Relaxed surfaces of SnGe2S6 (Ccce)

Miller indices refer to the conventional cell with roughly a = 15.1 Å, b = 5.0 Å, c = 11.1 Å. A slab's termination, or an adsorbate's site, needn't be the most stable one. Unless it was free, the lattice is the bulk crystal's, which may come from another functional.

A (001) slab (4 Ge, 12 S and 2 Sn atoms), relaxed in r2SCAN+rVV10:
18
Lattice="5.0725 0 0 2.5362 7.6158 0 0 0 22.676" pbc="T T F"
S 1.371 1.377 7.112
S 6.237 6.238 7.112
S 3.804 3.808 7.198
Sn 0 0 8.573
Ge 2.533 2.593 8.58
Ge 5.076 5.023 8.58
S 3.704 1.372 10.039
S 1.268 3.808 9.966
S 3.905 6.244 10.039
S 1.168 1.372 12.637
S 6.441 6.244 12.637
S 3.804 3.808 12.71
Sn 2.536 0 14.103
Ge 5.069 2.593 14.096
Ge 2.539 5.023 14.096
S 1.268 3.808 15.478
S 3.908 1.377 15.564
S 3.701 6.238 15.564

A (001) slab (8 Ge, 24 S and 4 Sn atoms), relaxed in r2SCAN+rVV10 with the first 18 atoms held:
36
Lattice="5.0725 0 0 2.5362 7.6158 0 0 0 33.5026" pbc="T T F"
S 1.168 1.371 12.553
S 3.804 3.808 12.637
S 6.441 6.245 12.553
Sn 2.536 0 14.045
Ge 5.072 2.589 14.045
Ge 2.536 5.027 14.045
S 3.904 1.371 15.536
S 1.268 3.808 15.453
S 3.704 6.245 15.536
S 1.368 1.371 17.967
S 3.804 3.808 18.05
S 6.241 6.245 17.967
Sn 0 0 19.458
Ge 2.536 2.589 19.458
Ge 5.072 5.027 19.458
S 3.704 1.371 20.949
S 1.268 3.808 20.866
S 3.904 6.245 20.949
S 1.371 1.377 7.112
S 6.237 6.238 7.112
S 3.804 3.808 7.198
Sn 0 0 8.573
Ge 2.533 2.593 8.58
Ge 5.076 5.023 8.58
S 3.704 1.372 10.039
S 1.268 3.808 9.966
S 3.905 6.244 10.039
S 1.168 1.372 23.463
S 3.804 3.808 23.536
S 6.441 6.244 23.463
Sn 2.536 0 24.929
Ge 5.069 2.593 24.923
Ge 2.539 5.023 24.923
S 1.268 3.808 26.305
S 3.908 1.377 26.39
S 3.701 6.238 26.39
